Relaxed structures from a DFT study of the ligand transfer Cl* + HBr → Br* + HCl, which hands Br to a top Mg atom (originally bonded to 5 Cl) on MgCl2(10-14)

They can include metastable forms and reference structures, such as a clean host or a free molecule. Learned potentials proposed many of the starting structures, and made any amorphous part.

A slab (48 Cl and 24 Mg atoms), relaxed in r2SCAN+rVV10 with the first 18 atoms held:
72
Lattice="13.0282 0 0 -5.1109 11.9838 0 0 0 25" pbc="T T F"
Cl 9.892 1.832 6.002
Cl 6.869 3.83 6.003
Cl 3.846 5.826 6.003
Cl 0.823 7.823 6.002
Cl -2.2 9.82 6
Cl 7.805 11.818 6
Cl 5.068 1.102 6.438
Cl 2.045 3.099 6.439
Cl -0.978 5.096 6.438
Cl 9.027 7.093 6.437
Cl 6.004 9.091 6.437
Cl 2.981 11.088 6.438
Mg 7.574 1.609 6.532
Mg 4.551 3.606 6.533
Mg 1.528 5.603 6.533
Mg -1.496 7.6 6.531
Mg 8.51 9.597 6.531
Mg 5.486 11.595 6.531
Mg 4.959 0.936 8.921
Mg 1.935 2.933 8.921
Mg -1.088 4.93 8.92
Mg 8.917 6.928 8.92
Mg 5.894 8.925 8.92
Mg 2.871 10.922 8.92
Cl 2.508 0.512 8.974
Cl 7.43 1.39 8.958
Cl -0.516 2.51 8.974
Cl 4.407 3.387 8.958
Cl 9.489 4.507 8.974
Cl 1.384 5.385 8.959
Cl 6.465 6.504 8.974
Cl -1.64 7.382 8.957
Cl 3.443 8.501 8.974
Cl 8.365 9.38 8.957
Cl 0.419 10.498 8.973
Cl 5.342 11.377 8.958
Cl 4.897 0.841 11.44
Cl 9.98 1.964 11.448
Cl 1.874 2.839 11.44
Cl 6.957 3.959 11.447
Cl -1.149 4.838 11.439
Cl 3.931 5.955 11.444
Cl 8.854 6.835 11.439
Cl 0.909 7.952 11.444
Cl 5.831 8.831 11.44
Cl -2.115 9.951 11.446
Cl 2.808 10.827 11.439
Cl 7.891 11.949 11.446
Mg 2.446 0.418 11.492
Mg -0.577 2.417 11.493
Mg 9.428 4.415 11.493
Mg 6.403 6.41 11.493
Mg 3.38 8.407 11.493
Mg 0.357 10.403 11.492
Mg 9.829 1.737 13.87
Mg 6.805 3.731 13.869
Mg 3.778 5.723 13.866
Mg 0.753 7.72 13.866
Mg -2.269 9.719 13.867
Mg 7.741 11.723 13.869
Cl 2.33 0.239 13.976
Cl -0.691 2.242 13.976
Cl 9.311 4.24 13.978
Cl 6.284 6.233 13.975
Cl 3.26 8.225 13.975
Cl 0.239 10.223 13.976
Cl 7.509 1.508 14.387
Cl 4.483 3.501 14.384
Cl 1.456 5.495 14.38
Cl -1.568 7.495 14.383
Cl 8.438 9.496 14.384
Cl 5.419 11.496 14.386

A slab (1 Br, 48 Cl, 1 H and 24 Mg atoms), relaxed in r2SCAN+rVV10 with the first 18 atoms held:
74
Lattice="13.0282 0 0 -5.1109 11.9838 0 0 0 25" pbc="T T F"
Cl 9.892 1.832 6.002
Cl 6.869 3.83 6.003
Cl 3.846 5.826 6.003
Cl 0.823 7.823 6.002
Cl -2.2 9.82 6
Cl 7.805 11.818 6
Cl 5.068 1.102 6.438
Cl 2.045 3.099 6.439
Cl -0.978 5.096 6.438
Cl 9.027 7.093 6.437
Cl 6.004 9.091 6.437
Cl 2.981 11.088 6.438
Mg 7.574 1.609 6.532
Mg 4.551 3.606 6.533
Mg 1.528 5.603 6.533
Mg -1.496 7.6 6.531
Mg 8.51 9.597 6.531
Mg 5.486 11.595 6.531
Mg 4.957 0.935 8.918
Mg 1.936 2.934 8.921
Mg -1.087 4.931 8.922
Mg 8.917 6.927 8.92
Mg 5.893 8.923 8.919
Mg 2.871 10.92 8.918
Cl 2.505 0.512 8.973
Cl 7.43 1.389 8.957
Cl -0.516 2.51 8.975
Cl 4.407 3.388 8.958
Cl 9.489 4.506 8.975
Cl 1.384 5.386 8.959
Cl 6.467 6.501 8.975
Cl -1.639 7.382 8.958
Cl 3.442 8.499 8.973
Cl 8.365 9.378 8.957
Cl 0.418 10.496 8.966
Cl 5.343 11.376 8.956
Cl 4.895 0.841 11.433
Cl 1.875 2.84 11.44
Cl -1.151 4.837 11.443
Cl 8.856 6.831 11.441
Cl 5.833 8.832 11.435
Cl -2.121 9.951 11.447
Cl 2.806 10.829 11.433
Cl 7.888 11.951 11.45
Mg 2.444 0.418 11.492
Cl 9.979 1.962 11.451
Mg -0.575 2.418 11.493
Cl 6.957 3.956 11.455
Mg 9.427 4.412 11.493
Cl 3.937 5.954 11.454
Mg 6.404 6.412 11.493
Cl 0.911 7.952 11.469
Mg 3.38 8.405 11.491
Mg 0.352 10.398 11.478
Mg 9.847 1.739 13.872
Mg 6.803 3.743 13.877
Mg 3.789 5.747 13.882
Mg 0.786 7.762 13.91
Mg -2.263 9.733 13.875
Mg 7.74 11.719 13.873
Cl 2.327 0.248 13.977
Cl -0.689 2.242 13.979
Cl 9.306 4.229 13.985
Cl 6.297 6.241 13.979
Cl 3.289 8.248 13.971
Cl 0.241 10.262 13.953
Cl 7.512 1.495 14.387
Cl 4.489 3.513 14.395
Cl 1.472 5.525 14.402
Cl -1.54 7.525 14.414
Cl 8.441 9.496 14.378
Cl 5.414 11.497 14.392
H 2.342 11.39 15.94
Br 2.383 10.509 17.061

A slab (1 Br, 47 Cl and 24 Mg atoms), relaxed in r2SCAN+rVV10 with the first 18 atoms held:
72
Lattice="13.0282 0 0 -5.1109 11.9838 0 0 0 25" pbc="T T F"
Cl 9.892 1.832 6.002
Cl 6.869 3.83 6.003
Cl 3.846 5.826 6.003
Cl 0.823 7.823 6.002
Cl -2.2 9.82 6
Cl 7.805 11.818 6
Cl 5.068 1.102 6.438
Cl 2.045 3.099 6.439
Cl -0.978 5.096 6.438
Cl 9.027 7.093 6.437
Cl 6.004 9.091 6.437
Cl 2.981 11.088 6.438
Mg 7.574 1.609 6.532
Mg 4.551 3.606 6.533
Mg 1.528 5.603 6.533
Mg -1.496 7.6 6.531
Mg 8.51 9.597 6.531
Mg 5.486 11.595 6.531
Mg 4.96 0.938 8.919
Mg 1.935 2.934 8.92
Mg -1.09 4.927 8.922
Mg 8.915 6.925 8.922
Mg 5.895 8.925 8.919
Mg 2.872 10.924 8.918
Cl 2.509 0.513 8.97
Cl 7.431 1.392 8.958
Cl -0.516 2.507 8.975
Cl 4.407 3.389 8.959
Cl 9.486 4.502 8.98
Cl 1.382 5.384 8.958
Cl 6.464 6.503 8.974
Cl -1.641 7.379 8.958
Cl 3.444 8.503 8.97
Cl 8.366 9.378 8.957
Cl 0.421 10.5 8.969
Cl 5.344 11.377 8.957
Cl 4.899 0.842 11.437
Cl 1.875 2.84 11.439
Cl -1.153 4.832 11.442
Cl 3.931 5.964 11.445
Cl 8.853 6.829 11.441
Cl 0.909 7.955 11.438
Cl 5.832 8.834 11.438
Cl -2.113 9.951 11.437
Cl 2.808 10.831 11.436
Cl 7.899 11.948 11.445
Mg 2.451 0.419 11.487
Cl 9.984 1.952 11.461
Mg -0.576 2.414 11.493
Cl 6.945 3.96 11.461
Mg 9.421 4.404 11.499
Mg 6.402 6.412 11.493
Mg 3.38 8.413 11.487
Mg 0.357 10.403 11.485
Mg 9.869 1.718 13.89
Mg 6.775 3.764 13.891
Mg 3.763 5.751 13.866
Mg 0.749 7.727 13.86
Mg -2.261 9.714 13.86
Mg 7.768 11.71 13.866
Cl 2.345 0.237 13.973
Cl -0.679 2.236 13.984
Cl 9.3 4.22 13.976
Cl 6.28 6.249 13.984
Cl 3.255 8.245 13.972
Cl 0.235 10.22 13.97
Cl 4.445 3.531 14.374
Cl 1.446 5.509 14.384
Cl -1.571 7.486 14.367
Cl 8.454 9.484 14.383
Cl 5.457 11.466 14.373
Br 7.435 1.399 14.553

A slab (1 Br, 48 Cl, 1 H and 24 Mg atoms), relaxed in r2SCAN+rVV10 with the first 18 atoms held:
74
Lattice="13.0282 0 0 -5.1109 11.9838 0 0 0 25" pbc="T T F"
Cl 9.892 1.832 6.002
Cl 6.869 3.83 6.003
Cl 3.846 5.826 6.003
Cl 0.823 7.823 6.002
Cl -2.2 9.82 6
Cl 7.805 11.818 6
Cl 5.068 1.102 6.438
Cl 2.045 3.099 6.439
Cl -0.978 5.096 6.438
Cl 9.027 7.093 6.437
Cl 6.004 9.091 6.437
Cl 2.981 11.088 6.438
Mg 7.574 1.609 6.532
Mg 4.551 3.606 6.533
Mg 1.528 5.603 6.533
Mg -1.496 7.6 6.531
Mg 8.51 9.597 6.531
Mg 5.486 11.595 6.531
Mg 4.961 0.938 8.92
Mg 1.931 2.93 8.919
Mg -1.09 4.928 8.921
Mg 8.915 6.923 8.918
Mg 5.895 8.927 8.918
Mg 2.873 10.925 8.921
Cl 2.509 0.509 8.969
Cl 7.433 1.392 8.959
Cl -0.523 2.506 8.977
Cl 4.406 3.387 8.958
Cl 9.489 4.499 8.977
Cl 1.382 5.382 8.958
Cl 6.463 6.505 8.969
Cl -1.641 7.38 8.957
Cl 3.443 8.503 8.971
Cl 8.366 9.378 8.956
Cl 0.421 10.499 8.971
Cl 5.343 11.38 8.958
Cl 4.897 0.841 11.437
Cl 1.874 2.837 11.433
Cl 6.948 3.964 11.44
Cl -1.149 4.838 11.44
Cl 3.926 5.959 11.446
Cl 8.853 6.833 11.433
Cl 0.909 7.952 11.448
Cl 5.832 8.831 11.437
Cl -2.109 9.945 11.446
Cl 2.809 10.828 11.438
Cl 7.899 11.943 11.439
Mg 2.447 0.417 11.484
Cl 9.982 1.967 11.54
Mg -0.587 2.41 11.494
Mg 9.427 4.402 11.494
Mg 6.403 6.411 11.485
Mg 3.382 8.411 11.487
Mg 0.362 10.406 11.487
Mg 6.795 3.739 13.858
Mg 3.777 5.735 13.865
Mg 0.762 7.735 13.867
Mg -2.261 9.723 13.866
Mg 7.748 11.715 13.857
Cl 2.34 0.235 13.973
Mg 9.859 1.783 14.031
Cl -0.628 2.244 13.974
Cl 9.289 4.299 13.974
Cl 6.277 6.242 13.973
Cl 3.264 8.235 13.976
Cl 0.245 10.229 13.976
Cl 5.43 11.484 14.348
Cl 7.49 1.517 14.352
Cl 4.474 3.513 14.393
Cl 1.457 5.513 14.412
Cl -1.555 7.501 14.412
Cl 8.45 9.492 14.393
H 10.995 3.476 16.633
Br 10.213 2.317 16.901

A slab (1 Br, 48 Cl, 1 H and 24 Mg atoms), relaxed in r2SCAN+rVV10 with the first 18 atoms held:
74
Lattice="13.0282 0 0 -5.1109 11.9838 0 0 0 25" pbc="T T F"
Cl 9.892 1.832 6.002
Cl 6.869 3.83 6.003
Cl 3.846 5.826 6.003
Cl 0.823 7.823 6.002
Cl -2.2 9.82 6
Cl 7.805 11.818 6
Cl 5.068 1.102 6.438
Cl 2.045 3.099 6.439
Cl -0.978 5.096 6.438
Cl 9.027 7.093 6.437
Cl 6.004 9.091 6.437
Cl 2.981 11.088 6.438
Mg 7.574 1.609 6.532
Mg 4.551 3.606 6.533
Mg 1.528 5.603 6.533
Mg -1.496 7.6 6.531
Mg 8.51 9.597 6.531
Mg 5.486 11.595 6.531
Mg 4.961 0.938 8.919
Mg 1.933 2.931 8.922
Mg -1.088 4.928 8.925
Mg 8.916 6.924 8.919
Mg 5.894 8.927 8.917
Mg 2.873 10.925 8.92
Cl 2.511 0.512 8.969
Cl 7.433 1.392 8.959
Cl -0.52 2.509 8.98
Cl 4.406 3.388 8.958
Cl 9.49 4.501 8.978
Cl 1.383 5.383 8.958
Cl 6.464 6.505 8.966
Cl -1.641 7.38 8.957
Cl 3.443 8.503 8.97
Cl 8.366 9.378 8.956
Cl 0.421 10.5 8.969
Cl 5.343 11.38 8.958
Cl 4.897 0.84 11.438
Cl 1.874 2.836 11.44
Cl 6.947 3.962 11.436
Cl -1.148 4.837 11.447
Cl 3.927 5.958 11.441
Cl 8.851 6.833 11.434
Cl 0.909 7.951 11.44
Cl 5.831 8.83 11.434
Cl -2.11 9.945 11.44
Cl 2.807 10.827 11.437
Cl 7.901 11.946 11.431
Mg 2.448 0.417 11.485
Cl 9.983 1.968 11.527
Mg -0.586 2.412 11.502
Mg 9.426 4.404 11.498
Mg 6.402 6.411 11.481
Mg 3.381 8.411 11.486
Mg 0.36 10.404 11.485
Mg 7.738 11.697 13.842
Mg 6.799 3.739 13.851
Mg 3.778 5.728 13.859
Mg 0.758 7.721 13.857
Mg -2.264 9.714 13.858
Cl 2.333 0.226 13.97
Mg 9.865 1.776 14.011
Cl -0.644 2.225 13.994
Cl 9.283 4.282 13.976
Cl 6.276 6.241 13.968
Cl 3.259 8.23 13.974
Cl 0.242 10.223 13.974
Cl 5.41 11.455 14.272
Cl 7.485 1.504 14.352
Cl 4.482 3.51 14.4
Cl 1.459 5.5 14.389
Cl -1.559 7.494 14.388
Cl 8.447 9.483 14.392
Br 10.09 2.128 16.919
H 8.905 1.346 17.028

A slab (1 Br, 48 Cl, 1 H and 24 Mg atoms), relaxed in r2SCAN+rVV10 with the first 18 atoms held:
74
Lattice="13.0282 0 0 -5.1109 11.9838 0 0 0 25" pbc="T T F"
Cl 9.892 1.832 6.002
Cl 6.869 3.83 6.003
Cl 3.846 5.826 6.003
Cl 0.823 7.823 6.002
Cl -2.2 9.82 6
Cl 7.805 11.818 6
Cl 5.068 1.102 6.438
Cl 2.045 3.099 6.439
Cl -0.978 5.096 6.438
Cl 9.027 7.093 6.437
Cl 6.004 9.091 6.437
Cl 2.981 11.088 6.438
Mg 7.574 1.609 6.532
Mg 4.551 3.606 6.533
Mg 1.528 5.603 6.533
Mg -1.496 7.6 6.531
Mg 8.51 9.597 6.531
Mg 5.486 11.595 6.531
Mg 4.961 0.937 8.918
Mg 1.931 2.93 8.919
Mg -1.09 4.928 8.925
Mg 8.917 6.923 8.921
Mg 5.895 8.928 8.918
Mg 2.873 10.924 8.92
Cl 2.509 0.51 8.965
Cl 7.433 1.391 8.959
Cl -0.523 2.507 8.98
Cl 4.405 3.387 8.957
Cl 9.49 4.502 8.982
Cl 1.381 5.383 8.958
Cl 6.465 6.506 8.969
Cl -1.64 7.38 8.957
Cl 3.444 8.502 8.969
Cl 8.367 9.378 8.956
Cl 0.421 10.498 8.969
Cl 5.343 11.38 8.958
Cl 4.896 0.841 11.433
Cl 1.872 2.834 11.434
Cl 6.951 3.967 11.429
Cl -1.15 4.837 11.448
Cl 3.927 5.959 11.439
Cl 8.854 6.833 11.44
Cl 0.909 7.952 11.442
Cl 5.832 8.832 11.438
Cl -2.11 9.944 11.44
Cl 2.81 10.826 11.436
Cl 7.897 11.939 11.432
Mg 2.448 0.415 11.478
Cl 9.984 1.968 11.53
Mg -0.587 2.41 11.499
Mg 9.427 4.405 11.505
Mg 6.402 6.413 11.486
Mg 3.38 8.409 11.486
Mg 0.362 10.405 11.486
Mg 6.785 3.719 13.841
Mg 7.758 11.716 13.846
Mg 3.774 5.726 13.86
Mg 0.756 7.723 13.861
Mg -2.258 9.72 13.862
Cl 2.343 0.234 13.962
Mg 9.847 1.793 14.014
Cl -0.646 2.221 13.98
Cl 9.276 4.277 13.998
Cl 6.272 6.232 13.97
Cl 3.261 8.232 13.974
Cl 0.244 10.225 13.973
Cl 7.473 1.48 14.259
Cl 5.424 11.459 14.342
Cl 4.469 3.502 14.384
Cl 1.455 5.501 14.387
Cl -1.563 7.496 14.39
Cl 8.452 9.498 14.404
H 10.187 0.581 16.674
Br 10.095 1.985 16.927

A slab (1 Br, 47 Cl and 24 Mg atoms), relaxed in r2SCAN+rVV10 with the first 18 atoms held:
72
Lattice="13.0282 0 0 -5.1109 11.9838 0 0 0 25" pbc="T T F"
Cl 9.892 1.832 6.002
Cl 6.869 3.83 6.003
Cl 3.846 5.826 6.003
Cl 0.823 7.823 6.002
Cl -2.2 9.82 6
Cl 7.805 11.818 6
Cl 5.068 1.102 6.438
Cl 2.045 3.099 6.439
Cl -0.978 5.096 6.438
Cl 9.027 7.093 6.437
Cl 6.004 9.091 6.437
Cl 2.981 11.088 6.438
Mg 7.574 1.609 6.532
Mg 4.551 3.606 6.533
Mg 1.528 5.603 6.533
Mg -1.496 7.6 6.531
Mg 8.51 9.597 6.531
Mg 5.486 11.595 6.531
Mg 4.958 0.936 8.92
Mg 1.933 2.93 8.923
Mg -1.089 4.927 8.922
Mg 8.918 6.928 8.919
Mg 5.895 8.927 8.918
Mg 2.872 10.924 8.918
Cl 2.507 0.51 8.975
Cl 7.43 1.392 8.958
Cl -0.519 2.505 8.98
Cl 4.405 3.387 8.959
Cl 9.488 4.506 8.975
Cl 1.382 5.382 8.959
Cl 6.467 6.506 8.97
Cl -1.639 7.38 8.957
Cl 3.444 8.503 8.968
Cl 8.367 9.38 8.957
Cl 0.421 10.5 8.97
Cl 5.344 11.378 8.957
Cl 4.899 0.843 11.439
Cl 1.87 2.835 11.442
Cl 6.954 3.967 11.446
Cl -1.152 4.832 11.442
Cl 3.933 5.956 11.437
Cl 8.855 6.837 11.438
Cl 0.909 7.954 11.437
Cl 5.83 8.834 11.436
Cl -2.105 9.951 11.445
Cl 2.812 10.827 11.436
Mg 2.448 0.416 11.493
Cl 9.969 1.963 11.462
Mg -0.583 2.407 11.5
Mg 9.425 4.415 11.493
Mg 6.404 6.417 11.488
Mg 3.379 8.405 11.484
Mg 0.364 10.406 11.488
Cl 7.895 11.939 11.462
Mg 9.799 1.767 13.891
Mg 6.787 3.755 13.867
Mg 3.773 5.729 13.859
Mg 0.762 7.716 13.859
Mg -2.237 9.713 13.866
Mg 7.781 11.705 13.891
Cl 2.345 0.24 13.983
Cl -0.705 2.222 13.978
Cl 9.304 4.253 13.984
Cl 6.278 6.249 13.973
Cl 3.258 8.222 13.97
Cl 0.257 10.224 13.973
Cl 7.468 1.534 14.376
Cl 4.47 3.512 14.384
Cl 1.452 5.488 14.366
Cl -1.55 7.487 14.384
Cl 8.481 9.47 14.376
Br 5.346 11.385 14.55

A slab (1 Br, 47 Cl and 24 Mg atoms), relaxed in r2SCAN+rVV10 with the first 18 atoms held:
72
Lattice="13.0282 0 0 -5.1109 11.9838 0 0 0 27.5" pbc="T T F"
Cl 9.892 1.832 6.002
Cl 6.869 3.83 6.003
Cl 3.846 5.826 6.003
Cl 0.823 7.823 6.002
Cl -2.2 9.82 6
Cl 7.805 11.818 6
Cl 5.068 1.102 6.438
Cl 2.045 3.099 6.439
Cl -0.978 5.096 6.438
Cl 9.027 7.093 6.437
Cl 6.004 9.091 6.437
Cl 2.981 11.088 6.437
Mg 7.574 1.609 6.532
Mg 4.551 3.606 6.533
Mg 1.528 5.603 6.533
Mg -1.496 7.6 6.531
Mg 8.51 9.597 6.531
Mg 5.486 11.595 6.531
Mg 4.961 0.938 8.924
Mg 1.931 2.929 8.924
Mg -1.092 4.924 8.92
Mg 8.92 6.926 8.919
Mg 5.896 8.924 8.918
Mg 2.871 10.921 8.919
Cl 2.506 0.511 8.976
Cl 7.431 1.391 8.958
Cl -0.523 2.5 8.982
Cl 4.406 3.386 8.961
Cl 9.488 4.504 8.973
Cl 1.379 5.38 8.959
Cl 6.468 6.503 8.971
Cl -1.641 7.377 8.958
Cl 3.446 8.5 8.968
Cl 8.37 9.379 8.957
Cl 0.423 10.498 8.973
Cl 5.342 11.377 8.957
Cl 4.899 0.844 11.439
Cl 1.87 2.833 11.443
Cl 6.951 3.965 11.444
Cl -1.154 4.829 11.443
Cl 3.935 5.952 11.441
Cl 8.856 6.832 11.439
Cl 0.911 7.952 11.441
Cl 5.832 8.83 11.435
Cl -2.103 9.947 11.446
Cl 2.815 10.824 11.436
Mg 2.444 0.413 11.49
Cl 9.97 1.959 11.463
Mg -0.584 2.403 11.5
Mg 9.428 4.412 11.493
Mg 6.405 6.41 11.486
Mg 3.383 8.4 11.486
Mg 0.366 10.404 11.49
Cl 7.891 11.936 11.464
Mg 9.795 1.761 13.892
Mg 6.787 3.757 13.868
Mg 3.772 5.728 13.863
Mg 0.767 7.719 13.864
Mg -2.236 9.717 13.87
Mg 7.783 11.71 13.895
Cl 2.348 0.242 13.979
Cl -0.704 2.221 13.977
Cl 9.298 4.247 13.98
Cl 6.284 6.242 13.974
Cl 3.262 8.223 13.972
Cl 0.256 10.227 13.974
Cl 7.465 1.53 14.376
Cl 4.47 3.512 14.387
Cl 1.454 5.49 14.379
Cl -1.547 7.488 14.383
Cl 8.484 9.474 14.385
Br 5.351 11.386 14.561

A slab (1 Br, 47 Cl and 24 Mg atoms), relaxed in r2SCAN+rVV10 with the first 18 atoms held:
72
Lattice="13.0282 0 0 -5.1109 11.9838 0 0 0 27.5" pbc="T T F"
Cl 9.892 1.832 6.002
Cl 6.869 3.83 6.003
Cl 3.846 5.826 6.003
Cl 0.823 7.823 6.002
Cl -2.2 9.82 6
Cl 7.805 11.818 6
Cl 5.068 1.102 6.438
Cl 2.045 3.099 6.439
Cl -0.978 5.096 6.438
Cl 9.027 7.093 6.437
Cl 6.004 9.091 6.437
Cl 2.981 11.088 6.437
Mg 7.574 1.609 6.532
Mg 4.551 3.606 6.533
Mg 1.528 5.603 6.533
Mg -1.496 7.6 6.531
Mg 8.51 9.597 6.531
Mg 5.486 11.595 6.531
Mg 4.961 0.937 8.922
Mg 1.933 2.932 8.922
Mg -1.088 4.927 8.922
Mg 8.918 6.926 8.92
Mg 5.893 8.921 8.92
Mg 2.87 10.92 8.919
Cl 2.506 0.509 8.969
Cl 7.432 1.391 8.959
Cl -0.519 2.505 8.982
Cl 4.408 3.386 8.962
Cl 9.492 4.507 8.983
Cl 1.384 5.382 8.957
Cl 6.467 6.5 8.98
Cl -1.642 7.379 8.958
Cl 3.443 8.498 8.971
Cl 8.368 9.378 8.956
Cl 0.422 10.496 8.971
Cl 5.34 11.376 8.957
Cl 4.894 0.841 11.436
Cl 1.877 2.832 11.441
Cl -1.14 4.836 11.444
Cl 3.928 5.951 11.447
Cl 8.856 6.841 11.442
Cl 0.906 7.953 11.443
Cl 5.827 8.832 11.437
Cl -2.111 9.941 11.44
Cl 2.811 10.825 11.435
Cl 7.892 11.937 11.439
Mg 2.442 0.406 11.484
Cl 9.979 1.974 11.468
Mg -0.571 2.405 11.502
Cl 6.968 3.966 11.473
Mg 9.441 4.426 11.502
Mg 6.402 6.411 11.503
Mg 3.379 8.402 11.49
Mg 0.361 10.404 11.488
Mg 9.821 1.685 13.887
Mg 6.77 3.721 13.893
Mg 3.765 5.732 13.87
Mg 0.757 7.733 13.868
Mg -2.264 9.72 13.865
Mg 7.741 11.696 13.864
Cl 2.328 0.226 13.971
Cl -0.675 2.194 13.98
Cl 6.254 6.244 13.982
Cl 3.255 8.236 13.975
Cl 0.241 10.23 13.969
Br 9.374 4.326 14.174
Cl 7.476 1.468 14.303
Cl 4.456 3.504 14.406
Cl 1.447 5.502 14.385
Cl -1.557 7.504 14.401
Cl 8.446 9.474 14.379
Cl 5.421 11.456 14.396
